Relaxed point defects in WBeSi10C12 (P-42m)

Each is one defect in a periodic cell, named by the atoms that it adds and removes. Nearby atoms may have rearranged, and its site needn't be the most stable one. Unless it was free, the lattice is the bulk crystal's, which may come from another functional.

One W vacancy (Be5C60Si50W4, charge -2, atomic moments summing to 1 μB), loosely relaxed in r2SCAN:
119
Lattice="-4.3623 -8.7246 0 -8.7246 4.3623 0 -4.3623 0 -13.2117" pbc="T T T"
W -8.726 -4.375 -13.208
Be -15.309 -2.221 -13.21
Be -10.905 -2.18 -13.209
Be -6.501 -2.137 -13.204
W -13.085 0.014 -13.21
W -8.708 -0.002 -13.21
C -14.199 -5.482 -12.04
C -9.846 -5.471 -12.038
C -7.63 -3.266 -12.028
C -16.242 -3.153 -11.991
C -11.977 -3.247 -12.04
C -5.582 -1.218 -11.961
C -14.186 -1.095 -12.033
C -9.837 -1.113 -12.039
C -11.97 1.109 -12.037
C -7.614 1.119 -12.039
Si -8.726 -6.568 -10.995
Si -15.294 -4.362 -10.997
Si -10.909 -4.362 -10.969
Si -6.545 -4.365 -10.959
Si -13.091 -2.179 -10.965
Si -8.727 -2.181 -10.961
Si -10.906 0.001 -10.968
Si -6.525 -0.008 -10.987
Si -13.097 2.199 -10.986
Si -8.726 2.181 -10.973
C -11.997 -5.455 -9.866
C -7.638 -5.453 -9.863
C -14.174 -3.272 -9.867
C -9.825 -3.27 -9.861
C -5.456 -3.278 -9.857
C -11.992 -1.092 -9.862
C -7.645 -1.092 -9.858
C -9.816 1.093 -9.865
C -5.459 1.096 -9.872
C -11.991 3.266 -9.872
Si -10.905 -6.545 -8.791
Si -6.545 -6.546 -8.793
Si -13.088 -4.362 -8.786
Si -8.727 -4.363 -8.785
Si -10.908 -2.18 -8.778
Si -6.545 -2.181 -8.788
Si -13.089 0 -8.784
Si -8.727 0 -8.783
Si -4.362 0 -8.8
Si -10.909 2.183 -8.79
C -7.633 -7.636 -7.697
C -9.819 -5.452 -7.693
C -5.453 -5.456 -7.691
C -11.997 -3.272 -7.689
C -7.639 -3.27 -7.69
C -9.819 -1.088 -7.687
C -5.45 -1.088 -7.698
C -11.995 1.091 -7.692
C -7.635 1.093 -7.693
C -9.815 3.271 -7.694
Si -8.724 -6.544 -6.611
Si -10.908 -4.363 -6.602
Si -6.543 -4.361 -6.609
Si -13.088 -2.182 -6.602
Si -8.728 -2.18 -6.603
Si -4.36 -2.178 -6.609
Si -10.908 0.003 -6.6
Si -6.543 0 -6.61
Si -8.725 2.183 -6.605
Si -10.904 4.362 -6.607
C -11.999 -5.452 -5.515
C -7.634 -5.451 -5.525
C -14.177 -3.273 -5.516
C -9.819 -3.27 -5.516
C -5.452 -3.268 -5.524
C -11.997 -1.09 -5.515
C -7.634 -1.091 -5.522
C -3.268 -1.091 -5.519
C -9.814 1.094 -5.515
C -5.452 1.089 -5.525
Si -6.543 -6.541 -4.425
Si -13.087 -4.361 -4.411
Si -8.724 -4.362 -4.429
Si -4.364 -4.359 -4.426
Si -10.911 -2.182 -4.416
Si -6.542 -2.179 -4.431
Si -8.723 0.001 -4.425
Si -4.36 0.001 -4.429
Si -10.9 2.186 -4.416
Si -6.542 2.181 -4.426
C -7.637 -7.631 -3.355
C -9.81 -5.453 -3.358
C -5.458 -5.441 -3.353
C -7.633 -3.262 -3.35
C -7.628 1.084 -3.352
C -11.996 -3.267 -3.333
C -3.268 -3.269 -3.345
C -9.817 -1.089 -3.345
C -5.451 -1.096 -3.349
C -9.814 3.27 -3.333
Si -8.724 -6.542 -2.256
Si -4.375 -6.555 -2.219
Si -10.919 -4.37 -2.222
Si -6.545 -4.356 -2.249
Si -8.726 -2.177 -2.242
Si -4.359 -2.182 -2.241
Si -10.904 0.003 -2.238
Si -6.54 -0.002 -2.249
Si -2.162 0.011 -2.219
Si -8.709 2.2 -2.217
C -5.603 -7.477 -1.244
C -3.246 -5.468 -1.171
C -7.639 -5.447 -1.185
C -9.834 -3.238 -1.174
C -5.475 -3.25 -1.169
C -7.609 -1.11 -1.17
C -3.25 -1.119 -1.172
C -9.837 1.112 -1.17
C -5.447 1.089 -1.185
C -7.476 3.125 -1.244
Be -6.517 -6.569 -0.012
W -8.743 -4.357 0.001
Be -6.568 2.209 -0.014

One W vacancy (Be5C60Si50W4, charge -1, atomic moments summing to 0.5 μB), loosely relaxed in r2SCAN:
119
Lattice="-4.3623 -8.7246 0 -8.7246 4.3623 0 -4.3623 0 -13.2117" pbc="T T T"
Be -6.504 -2.141 -13.205
W -13.093 0.005 -13.21
Be -10.94 2.21 -13.198
C -14.194 -5.485 -12.042
C -9.845 -5.472 -12.042
C -7.628 -3.267 -12.033
C -11.976 -3.248 -12.044
C -16.199 -3.118 -11.966
C -5.568 -1.222 -11.975
C -14.196 -1.109 -12.023
C -9.831 -1.111 -12.042
C -11.974 1.099 -12.04
C -7.613 1.112 -12.042
Si -8.739 -6.556 -10.986
Si -15.278 -4.378 -10.984
Si -10.908 -4.364 -10.968
Si -6.547 -4.36 -10.956
Si -13.085 -2.184 -10.961
Si -8.724 -2.183 -10.963
Si -10.903 -0.003 -10.966
Si -6.522 -0.012 -10.992
Si -13.094 2.192 -10.985
Si -8.722 2.175 -10.968
C -11.996 -5.457 -9.868
C -7.632 -5.455 -9.861
C -14.174 -3.268 -9.863
C -9.822 -3.271 -9.866
C -5.453 -3.28 -9.858
C -11.993 -1.093 -9.863
C -7.639 -1.094 -9.864
C -9.816 1.091 -9.867
C -5.457 1.09 -9.877
C -11.994 3.264 -9.875
Si -10.905 -6.548 -8.791
Si -6.545 -6.546 -8.782
Si -13.087 -4.368 -8.782
Si -8.731 -4.364 -8.783
Si -10.907 -2.182 -8.78
Si -6.545 -2.182 -8.789
Si -13.088 -0.001 -8.78
Si -8.725 -0.003 -8.785
Si -4.362 -0.002 -8.796
Si -10.907 2.182 -8.789
C -7.636 -7.637 -7.695
C -9.82 -5.455 -7.694
C -5.452 -5.456 -7.688
C -11.999 -3.271 -7.691
C -7.637 -3.272 -7.693
C -9.819 -1.089 -7.691
C -5.453 -1.089 -7.699
C -11.995 1.093 -7.693
C -7.636 1.092 -7.696
C -9.817 3.27 -7.693
Si -8.726 -6.544 -6.608
Si -10.909 -4.364 -6.604
Si -6.545 -4.361 -6.605
Si -13.088 -2.183 -6.6
Si -8.729 -2.18 -6.607
Si -4.362 -2.177 -6.609
Si -10.908 0.002 -6.604
Si -6.546 0 -6.612
Si -2.181 0.001 -6.604
Si -8.725 2.182 -6.607
C -12.001 -5.451 -5.515
C -7.637 -5.452 -5.519
C -14.179 -3.272 -5.512
C -9.82 -3.268 -5.519
C -5.453 -3.265 -5.523
C -11.997 -1.087 -5.516
C -7.635 -1.089 -5.52
C -3.271 -1.09 -5.518
C -9.818 1.096 -5.517
C -5.456 1.089 -5.522
Si -6.543 -6.54 -4.421
Si -13.088 -4.36 -4.415
Si -8.725 -4.356 -4.43
Si -4.365 -4.356 -4.428
Si -10.91 -2.18 -4.423
Si -6.544 -2.179 -4.431
Si -8.732 0.002 -4.43
Si -4.362 0.003 -4.429
Si -10.905 2.188 -4.421
Si -6.546 2.184 -4.43
C -9.815 -5.455 -3.352
C -5.455 -5.44 -3.351
C -7.638 -7.632 -3.35
C -11.996 -3.262 -3.336
C -7.634 -3.263 -3.347
C -3.271 -3.264 -3.344
C -9.819 -1.087 -3.345
C -5.454 -1.093 -3.348
C -7.63 1.09 -3.348
C -9.82 3.273 -3.333
Si -8.721 -6.538 -2.254
Si -6.545 0 -2.25
Si -4.371 -6.552 -2.225
Si -6.543 -4.359 -2.249
Si -10.914 -4.344 -2.232
Si -8.725 -2.175 -2.248
Si -4.362 -2.178 -2.241
Si -10.908 0.004 -2.244
Si -2.162 0.014 -2.217
Si -8.739 2.194 -2.226
C -7.467 3.113 -1.251
C -5.57 -7.501 -1.237
C -7.629 -5.455 -1.179
C -3.245 -5.468 -1.173
C -9.831 -3.238 -1.173
C -5.476 -3.247 -1.17
C -7.614 -1.107 -1.17
C -3.254 -1.111 -1.167
C -9.841 1.111 -1.168
C -5.473 1.113 -1.188
Be -6.504 -6.581 -0.008
W -8.733 -4.36 -0.001
W -4.365 -4.371 -0.002
Be -10.943 -2.213 -0.013
Be -6.541 -2.178 -0.001
W -4.352 0.006 0

One interstitial C atom (Be5C61Si50W5, charge +2), loosely relaxed in r2SCAN:
121
Lattice="-4.3623 -8.7246 0 -8.7246 4.3623 0 -4.3623 0 -13.2117" pbc="T T T"
Be -10.902 -6.544 -13.185
Be -10.89 -2.173 -13.178
W -13.078 -0.029 -13.198
W -8.709 -0.007 -13.203
Be -10.885 2.135 -13.183
W -13.052 4.319 -13.206
W -13.103 -4.356 -13.091
C -14.673 -2.636 -12.689
C -16.094 -3.185 -12.158
C -7.579 -3.277 -12.054
C -14.168 -1.319 -12.066
C -14.174 -5.545 -12.002
C -9.8 -5.497 -12.046
C -11.911 -3.273 -11.989
C -9.807 -1.125 -12.03
C -5.444 -1.125 -12.035
C -11.962 1.07 -12.036
C -7.586 1.094 -12.035
Si -8.663 -6.519 -10.966
Si -6.532 -4.413 -10.979
Si -8.692 -2.199 -10.954
Si -6.516 -0.011 -10.961
Si -13.057 2.156 -10.96
Si -15.186 -4.42 -10.918
Si -10.859 -4.395 -10.929
Si -12.99 -2.233 -10.877
Si -10.873 -0.026 -10.94
Si -8.685 2.134 -10.926
C -9.752 -7.648 -9.902
C -11.964 -5.48 -9.854
C -7.592 -5.476 -9.859
C -9.779 -3.286 -9.853
C -5.428 -3.314 -9.895
C -7.601 -1.108 -9.869
C -11.972 3.256 -9.87
C -14.146 -3.294 -9.831
C -11.955 -1.102 -9.83
C -9.795 1.068 -9.848
Si -10.866 -6.559 -8.78
Si -6.515 -6.563 -8.752
Si -8.697 -4.372 -8.766
Si -10.869 -2.197 -8.753
Si -6.522 -2.203 -8.784
Si -13.065 -0.015 -8.762
Si -8.697 -0.021 -8.767
Si -4.334 -0.013 -8.775
Si -10.882 2.163 -8.762
Si -13.056 -4.39 -8.749
C -7.623 -7.64 -7.685
C -9.795 -5.462 -7.693
C -5.442 -5.456 -7.68
C -11.977 -3.282 -7.679
C -7.615 -3.279 -7.69
C -9.792 -1.099 -7.679
C -5.435 -1.099 -7.7
C -11.989 1.087 -7.682
C -7.603 1.078 -7.696
C -9.799 3.257 -7.68
Si -8.719 -6.546 -6.598
Si -10.889 -4.372 -6.599
Si -6.539 -4.364 -6.593
Si -13.078 -2.187 -6.597
Si -8.707 -2.187 -6.598
Si -4.357 -2.18 -6.597
Si -10.894 -0.005 -6.6
Si -6.526 -0.008 -6.599
Si -8.705 2.168 -6.602
Si -10.897 4.356 -6.601
C -11.987 -5.457 -5.512
C -7.65 -5.445 -5.511
C -14.181 -3.27 -5.512
C -9.811 -3.27 -5.512
C -5.464 -3.261 -5.508
C -11.999 -1.086 -5.512
C -7.626 -1.092 -5.511
C -3.269 -1.082 -5.515
C -9.806 1.088 -5.514
C -5.445 1.097 -5.501
Si -6.57 -6.539 -4.444
Si -13.093 -4.372 -4.442
Si -8.735 -4.348 -4.416
Si -4.374 -4.348 -4.439
Si -10.909 -2.176 -4.442
Si -6.55 -2.169 -4.414
Si -8.717 -0.002 -4.436
Si -4.355 0.006 -4.42
Si -10.907 2.189 -4.444
Si -6.543 2.189 -4.417
C -5.513 -5.421 -3.378
C -12.016 -3.255 -3.351
C -3.281 -3.243 -3.36
C -7.63 -7.621 -3.32
C -9.824 -5.421 -3.294
C -7.674 -3.247 -3.304
C -9.834 -1.083 -3.341
C -5.454 -1.082 -3.335
C -7.628 1.086 -3.339
C -9.814 3.263 -3.341
Si -4.46 -6.524 -2.343
Si -4.365 -2.165 -2.251
Si -10.919 0.04 -2.295
Si -6.524 0.016 -2.251
Si -8.743 2.145 -2.267
Si -8.718 -6.525 -2.215
Si -10.974 -4.35 -2.233
Si -6.576 -4.341 -2.235
Si -8.748 -2.122 -2.228
Si -2.177 -0.012 -2.245
C -3.403 -5.356 -1.319
C -5.436 -7.626 -1.156
C -5.506 -3.211 -1.168
C -7.612 -1.079 -1.16
C -3.236 -1.121 -1.157
C -9.828 1.074 -1.167
C -5.469 1.115 -1.152
C -7.652 3.22 -1.169
C -7.644 -5.42 -1.146
C -9.943 -3.132 -1.005
Be -11.554 -2.33 -0.546
W -4.402 -4.322 -0.009
Be -2.163 -2.2 -0.001

One interstitial C atom (Be5C61Si50W5, charge +4), loosely relaxed in r2SCAN:
121
Lattice="-4.3623 -8.7246 0 -8.7246 4.3623 0 -4.3623 0 -13.2117" pbc="T T T"
Be -10.898 -6.575 -13.2
W -17.407 -4.338 -13.21
Be -10.898 -2.169 -13.196
W -13.113 -0.044 -13.208
C -15.263 -2.182 -12.132
C -5.426 -1.079 -12.072
C -12.006 1.058 -12.071
C -14.189 -5.488 -12.05
C -9.817 -5.477 -12.04
C -11.975 -3.268 -12.04
C -7.601 -3.256 -12.047
C -9.827 -1.123 -12.046
C -7.602 1.103 -12.048
C -16.194 -3.127 -11.933
C -14.321 -1.254 -11.924
Si -8.726 -2.173 -10.952
Si -10.884 -0.023 -10.969
Si -6.545 0.002 -10.97
Si -13.077 2.171 -10.984
Si -8.704 2.152 -10.953
Si -10.895 -4.372 -10.939
Si -8.804 -6.446 -10.832
Si -15.148 -4.466 -10.841
Si -6.643 -4.277 -10.835
Si -12.988 -2.299 -10.832
C -11.985 -5.47 -9.862
C -9.807 -3.274 -9.86
C -5.434 -3.269 -9.87
C -11.987 -1.092 -9.86
C -7.614 -1.1 -9.877
C -9.815 1.079 -9.878
C -5.444 1.071 -9.861
C -11.994 3.251 -9.873
C -7.644 -5.44 -9.794
C -14.146 -3.306 -9.796
Si -10.906 -6.549 -8.751
Si -6.541 -2.172 -8.758
Si -13.077 -0.007 -8.757
Si -8.714 -0.011 -8.778
Si -4.351 -0.013 -8.76
Si -10.887 2.152 -8.76
Si -6.533 -6.554 -8.724
Si -13.052 -4.401 -8.716
Si -8.74 -4.344 -8.716
Si -10.885 -2.195 -8.748
C -7.628 -7.649 -7.686
C -9.816 -5.463 -7.675
C -5.44 -5.455 -7.684
C -11.976 -3.282 -7.672
C -7.622 -3.265 -7.678
C -9.803 -1.094 -7.691
C -5.438 -1.101 -7.694
C -11.989 1.081 -7.692
C -7.625 1.073 -7.694
C -9.808 3.246 -7.68
Si -8.721 -6.557 -6.596
Si -10.896 -4.375 -6.582
Si -6.533 -4.365 -6.594
Si -13.076 -2.191 -6.594
Si -8.712 -2.181 -6.592
Si -4.349 -2.189 -6.601
Si -10.895 -0.008 -6.6
Si -6.53 -0.012 -6.603
Si -8.714 2.161 -6.596
Si -10.898 4.347 -6.599
C -11.988 -5.472 -5.514
C -7.627 -5.463 -5.522
C -14.172 -3.284 -5.52
C -9.8 -3.28 -5.512
C -5.438 -3.277 -5.518
C -11.988 -1.097 -5.517
C -7.618 -1.096 -5.515
C -3.265 -1.098 -5.518
C -9.807 1.08 -5.516
C -5.443 1.073 -5.518
Si -10.895 -2.189 -4.453
Si -6.546 -6.56 -4.446
Si -13.085 -4.382 -4.45
Si -8.711 -4.374 -4.44
Si -4.354 -4.368 -4.441
Si -6.519 -2.184 -4.442
Si -8.708 -0.002 -4.447
Si -4.352 -0.012 -4.433
Si -10.897 2.18 -4.448
Si -6.532 2.158 -4.446
C -9.798 -5.488 -3.357
C -5.466 -5.464 -3.36
C -11.988 -3.285 -3.366
C -7.599 -3.28 -3.357
C -3.267 -3.257 -3.355
C -9.803 -1.097 -3.364
C -5.449 -1.097 -3.336
C -7.623 1.084 -3.342
C -3.256 1.078 -3.339
C -9.808 3.257 -3.344
Si -8.711 -6.567 -2.256
Si -4.384 -6.57 -2.32
Si -10.906 -4.406 -2.321
Si -6.532 -4.373 -2.258
Si -8.681 -2.175 -2.318
Si -4.355 -2.179 -2.255
Si -10.885 0.023 -2.319
Si -6.523 0.011 -2.262
Si -2.182 -0.031 -2.265
Si -8.715 2.172 -2.275
C -3.299 -5.429 -1.271
C -9.768 -3.317 -1.273
C -5.439 -7.661 -1.169
C -7.583 -5.502 -1.16
C -5.479 -3.247 -1.159
C -7.628 -1.085 -1.164
C -3.232 -1.133 -1.158
C -9.793 1.079 -1.169
C -5.473 1.114 -1.159
C -7.636 3.264 -1.168
Be -10.899 -2.199 -0.76
W -8.693 -4.396 -0.013
W -4.371 -4.348 -0.007
Be -2.171 -2.19 -0.013
W -4.353 -0.01 -0.006
Be -6.531 2.175 -0.016

One interstitial C atom (Be5C61Si50W5, charge -2), loosely relaxed in r2SCAN:
121
Lattice="-4.3623 -8.7246 0 -8.7246 4.3623 0 -4.3623 0 -13.2117" pbc="T T T"
W -8.706 -8.695 -13.194
Be -10.931 -6.516 -13.204
W -8.671 -4.466 -13.172
W -13.205 -4.291 -13.178
Be -6.529 -2.183 -13.193
W -8.717 -0.001 -13.206
Be -10.898 2.184 -13.205
C -8.027 -6.995 -12.32
C -15.747 -3.625 -12.321
C -14.106 -5.633 -12
C -10.02 -5.362 -11.999
C -7.621 -3.26 -12.025
C -12.055 -3.198 -12.028
C -14.201 -1.067 -12.033
C -9.841 -1.116 -12.039
C -5.444 -1.113 -11.996
C -11.969 1.106 -12.023
C -7.572 1.063 -12.029
Si -8.737 -2.188 -10.961
Si -10.903 -0.002 -10.955
Si -6.518 -0.022 -10.951
Si -13.073 2.18 -10.955
Si -8.914 -6.363 -10.915
Si -15.106 -4.521 -10.919
Si -6.559 -4.352 -10.95
Si -11.007 -4.292 -10.942
Si -13.13 -2.151 -10.947
Si -8.662 2.113 -10.938
C -5.453 -3.269 -9.85
C -7.637 -1.099 -9.854
C -12.014 -5.449 -9.822
C -7.666 -5.423 -9.833
C -14.174 -3.275 -9.828
C -9.847 -3.247 -9.845
C -12.006 -1.082 -9.85
C -9.804 1.068 -9.838
C -5.467 1.104 -9.836
C -11.98 3.262 -9.839
Si -10.917 -6.533 -8.752
Si -6.57 -6.545 -8.785
Si -8.742 -4.334 -8.758
Si -10.917 -2.164 -8.761
Si -6.542 -2.178 -8.777
Si -13.093 0.006 -8.772
Si -8.722 -0.013 -8.764
Si -4.352 0.013 -8.785
Si -10.895 2.168 -8.761
Si -13.089 -4.357 -8.743
C -7.642 -7.628 -7.686
C -5.465 -5.452 -7.697
C -9.821 -5.44 -7.674
C -11.997 -3.262 -7.669
C -7.639 -3.255 -7.68
C -9.818 -1.086 -7.672
C -5.448 -1.081 -7.699
C -11.997 1.091 -7.682
C -7.639 1.091 -7.678
C -9.822 3.275 -7.673
Si -6.553 -8.714 -6.601
Si -8.726 -6.536 -6.599
Si -10.906 -4.351 -6.589
Si -6.546 -4.356 -6.608
Si -13.098 -2.171 -6.599
Si -8.722 -2.171 -6.593
Si -4.362 -2.17 -6.61
Si -10.908 0.008 -6.595
Si -6.537 0.005 -6.606
Si -8.727 2.188 -6.598
C -11.999 -5.448 -5.519
C -7.633 -5.446 -5.524
C -14.189 -3.262 -5.522
C -9.809 -3.262 -5.514
C -5.449 -3.261 -5.534
C -12.004 -1.078 -5.52
C -7.622 -1.081 -5.524
C -3.279 -1.076 -5.524
C -9.818 1.105 -5.522
C -5.453 1.095 -5.519
Si -6.549 -6.531 -4.424
Si -13.093 -4.352 -4.438
Si -8.715 -4.354 -4.43
Si -4.372 -4.348 -4.43
Si -10.905 -2.167 -4.436
Si -6.53 -2.177 -4.436
Si -8.712 0.018 -4.448
Si -4.364 0.007 -4.421
Si -10.911 2.201 -4.438
Si -6.539 2.191 -4.43
C -9.81 -5.443 -3.366
C -5.466 -5.434 -3.355
C -12.003 -3.261 -3.389
C -7.61 -3.262 -3.371
C -3.273 -3.245 -3.372
C -9.797 -1.063 -3.389
C -7.626 1.099 -3.359
C -9.825 3.279 -3.363
C -7.644 -7.619 -3.347
C -5.448 -1.098 -3.34
Si -4.36 -6.534 -2.274
Si -10.91 -4.34 -2.282
Si -8.698 -2.16 -2.301
Si -10.888 0.034 -2.298
Si -2.175 0.02 -2.251
Si -8.714 2.204 -2.259
Si -8.733 -6.521 -2.236
Si -6.559 -4.357 -2.221
Si -4.362 -2.203 -2.224
Si -6.539 0.002 -2.25
C -3.207 -5.452 -1.288
C -9.827 -3.193 -1.292
C -5.475 -7.581 -1.223
C -7.607 -1.114 -1.187
C -3.246 -1.111 -1.164
C -9.831 1.129 -1.19
C -5.467 1.106 -1.18
C -7.597 3.272 -1.229
C -7.69 -5.42 -1.148
C -5.442 -3.31 -1.139
Be -10.801 -2.07 -0.112
Be -6.554 -2.199 -0.001
W -8.718 0.017 -0.011

One interstitial C atom (Be5C61Si50W5, charge +3, atomic moments summing to 0.7 μB), loosely relaxed in r2SCAN:
121
Lattice="-4.3623 -8.7246 0 -8.7246 4.3623 0 -4.3623 0 -13.2117" pbc="T T T"
Be -10.889 -6.571 -13.193
W -17.402 -4.336 -13.203
Be -10.9 -2.174 -13.192
W -13.116 -0.046 -13.202
Be -10.901 2.168 -13.21
C -15.254 -2.186 -12.306
C -5.43 -1.085 -12.063
C -11.999 1.064 -12.065
C -14.196 -5.476 -12.041
C -9.81 -5.482 -12.033
C -11.982 -3.262 -12.032
C -7.594 -3.268 -12.04
C -9.825 -1.125 -12.043
C -7.604 1.105 -12.043
C -16.204 -3.135 -11.913
C -14.307 -1.241 -11.904
Si -8.718 -2.181 -10.953
Si -10.889 -0.023 -10.964
Si -6.539 0.002 -10.965
Si -13.076 2.171 -10.974
Si -8.711 2.161 -10.953
Si -10.895 -4.372 -10.942
Si -8.769 -6.478 -10.844
Si -15.183 -4.429 -10.849
Si -6.607 -4.313 -10.847
Si -13.021 -2.265 -10.841
C -11.986 -5.469 -9.861
C -9.806 -3.276 -9.86
C -5.436 -3.267 -9.861
C -11.981 -1.094 -9.853
C -7.614 -1.101 -9.875
C -9.814 1.08 -9.875
C -5.447 1.074 -9.856
C -11.992 3.248 -9.864
C -7.638 -5.445 -9.793
C -14.153 -3.298 -9.793
Si -10.905 -6.552 -8.757
Si -10.886 -2.193 -8.753
Si -6.538 -2.176 -8.761
Si -13.074 -0.005 -8.757
Si -8.714 -0.011 -8.778
Si -4.354 -0.015 -8.76
Si -10.89 2.156 -8.763
Si -6.534 -6.553 -8.725
Si -13.056 -4.394 -8.726
Si -8.736 -4.351 -8.726
C -7.63 -7.65 -7.683
C -9.816 -5.463 -7.676
C -5.439 -5.454 -7.68
C -11.977 -3.281 -7.673
C -7.623 -3.268 -7.678
C -9.801 -1.097 -7.688
C -5.44 -1.102 -7.69
C -11.985 1.082 -7.687
C -7.626 1.075 -7.692
C -9.807 3.249 -7.681
Si -8.722 -6.558 -6.597
Si -10.896 -4.375 -6.585
Si -6.534 -4.366 -6.595
Si -13.076 -2.191 -6.594
Si -8.71 -2.183 -6.593
Si -4.349 -2.189 -6.601
Si -10.894 -0.008 -6.6
Si -6.532 -0.013 -6.604
Si -8.715 2.162 -6.599
Si -10.897 4.348 -6.599
C -11.988 -5.472 -5.514
C -7.629 -5.465 -5.522
C -14.173 -3.283 -5.518
C -9.8 -3.281 -5.511
C -5.437 -3.277 -5.519
C -11.987 -1.097 -5.515
C -7.618 -1.097 -5.513
C -3.265 -1.096 -5.517
C -9.806 1.082 -5.515
C -5.444 1.072 -5.518
Si -6.549 -6.559 -4.444
Si -13.086 -4.383 -4.449
Si -8.71 -4.375 -4.439
Si -4.354 -4.367 -4.439
Si -10.896 -2.19 -4.45
Si -6.518 -2.185 -4.441
Si -8.708 -0.001 -4.445
Si -4.354 -0.011 -4.429
Si -10.896 2.183 -4.446
Si -6.532 2.157 -4.444
C -9.797 -5.492 -3.358
C -5.469 -5.461 -3.362
C -11.99 -3.287 -3.366
C -7.597 -3.282 -3.358
C -3.267 -3.252 -3.356
C -9.803 -1.097 -3.364
C -5.449 -1.097 -3.333
C -7.623 1.084 -3.34
C -3.257 1.077 -3.336
C -9.808 3.258 -3.342
Si -4.39 -6.569 -2.32
Si -10.906 -4.412 -2.32
Si -6.533 -4.372 -2.252
Si -8.678 -2.176 -2.316
Si -10.885 0.029 -2.318
Si -6.527 0.008 -2.254
Si -2.178 -0.027 -2.257
Si -8.716 2.171 -2.266
Si -8.711 -6.566 -2.249
Si -4.356 -2.179 -2.248
C -3.312 -5.416 -1.297
C -9.758 -3.329 -1.295
C -5.438 -7.654 -1.167
C -7.587 -5.498 -1.154
C -5.48 -3.247 -1.154
C -7.629 -1.091 -1.165
C -3.232 -1.131 -1.155
C -9.799 1.08 -1.168
C -5.473 1.112 -1.155
C -7.632 3.263 -1.169
Be -10.909 -2.201 -0.793
W -8.7 -4.391 -0.002
W -4.366 -4.353 -0.003
Be -2.164 -2.19 0.001
W -4.352 -0.01 0

One interstitial C atom (Be5C61Si50W5, charge +1, atomic moments summing to 0.7 μB), loosely relaxed in r2SCAN:
121
Lattice="-4.3623 -8.7246 0 -8.7246 4.3623 0 -4.3623 0 -13.2117" pbc="T T T"
Be -10.921 -6.528 -13.197
Be -10.887 -2.171 -13.177
Be -6.514 -2.184 -13.208
W -13.079 -0.027 -13.199
W -8.703 -0.006 -13.202
Be -10.878 2.15 -13.189
W -13.1 -4.338 -13.077
C -14.654 -2.655 -12.683
C -7.577 -3.274 -12.054
C -16.106 -3.218 -12.129
C -14.167 -1.316 -12.068
C -14.175 -5.538 -11.988
C -9.798 -5.496 -12.043
C -11.897 -3.261 -11.981
C -9.806 -1.122 -12.027
C -5.429 -1.104 -12.029
C -11.965 1.073 -12.034
C -7.584 1.095 -12.031
Si -8.658 -6.543 -10.978
Si -6.532 -4.417 -10.983
Si -8.688 -2.197 -10.954
Si -6.504 -0.018 -10.965
Si -13.068 2.174 -10.966
Si -15.196 -4.411 -10.921
Si -10.854 -4.393 -10.928
Si -12.994 -2.233 -10.88
Si -10.875 -0.021 -10.943
Si -8.687 2.139 -10.929
C -9.756 -7.646 -9.895
C -11.961 -5.479 -9.85
C -7.595 -5.48 -9.862
C -5.425 -3.317 -9.896
C -7.603 -1.104 -9.867
C -11.974 3.255 -9.863
C -14.14 -3.295 -9.824
C -9.776 -3.284 -9.85
C -11.954 -1.101 -9.828
C -9.795 1.07 -9.846
Si -10.865 -6.559 -8.78
Si -6.515 -6.564 -8.757
Si -8.695 -4.375 -8.769
Si -10.869 -2.197 -8.753
Si -6.522 -2.204 -8.79
Si -13.067 -0.016 -8.765
Si -8.699 -0.021 -8.769
Si -4.336 -0.013 -8.778
Si -10.885 2.165 -8.764
Si -13.053 -4.389 -8.748
C -7.623 -7.641 -7.684
C -9.794 -5.461 -7.692
C -5.441 -5.459 -7.678
C -11.973 -3.281 -7.675
C -7.613 -3.28 -7.69
C -9.792 -1.099 -7.676
C -5.437 -1.101 -7.7
C -11.989 1.086 -7.683
C -7.606 1.079 -7.696
C -9.799 3.257 -7.678
Si -8.719 -6.546 -6.598
Si -10.888 -4.372 -6.596
Si -6.539 -4.365 -6.594
Si -13.077 -2.188 -6.594
Si -8.708 -2.188 -6.598
Si -4.357 -2.182 -6.599
Si -10.895 -0.005 -6.599
Si -6.529 -0.008 -6.601
Si -8.705 2.169 -6.602
Si -10.897 4.356 -6.6
C -11.987 -5.457 -5.511
C -7.649 -5.444 -5.511
C -14.18 -3.272 -5.511
C -9.81 -3.269 -5.51
C -5.462 -3.263 -5.509
C -11.997 -1.086 -5.512
C -7.626 -1.093 -5.512
C -3.271 -1.086 -5.516
C -9.806 1.088 -5.515
C -5.449 1.097 -5.506
Si -6.569 -6.539 -4.441
Si -13.09 -4.37 -4.435
Si -4.374 -4.351 -4.436
Si -8.738 -4.35 -4.412
Si -10.911 -2.178 -4.436
Si -6.551 -2.172 -4.414
Si -8.718 -0.001 -4.435
Si -4.36 0.005 -4.426
Si -10.906 2.187 -4.442
Si -6.542 2.192 -4.413
C -5.508 -5.422 -3.376
C -12.015 -3.255 -3.352
C -3.279 -3.248 -3.358
C -7.645 -7.621 -3.337
C -9.831 -5.415 -3.296
C -7.672 -3.247 -3.307
C -9.832 -1.08 -3.343
C -5.454 -1.085 -3.338
C -7.628 1.086 -3.341
C -9.818 3.261 -3.342
Si -4.458 -6.529 -2.325
Si -10.92 0.033 -2.283
Si -2.194 -0.007 -2.257
Si -8.736 2.151 -2.259
Si -8.721 -6.519 -2.221
Si -10.975 -4.338 -2.201
Si -6.581 -4.346 -2.234
Si -4.368 -2.171 -2.249
Si -8.752 -2.127 -2.226
Si -6.522 0.017 -2.249
C -3.386 -5.373 -1.296
C -5.499 -7.599 -1.191
C -7.659 -5.416 -1.153
C -5.505 -3.218 -1.167
C -7.61 -1.079 -1.163
C -3.24 -1.125 -1.162
C -9.828 1.076 -1.168
C -5.458 1.109 -1.154
C -7.621 3.196 -1.168
C -9.922 -3.13 -1.015
Be -11.558 -2.402 -0.552
W -13.064 -4.364 -0.066
W -4.394 -4.33 -0.008
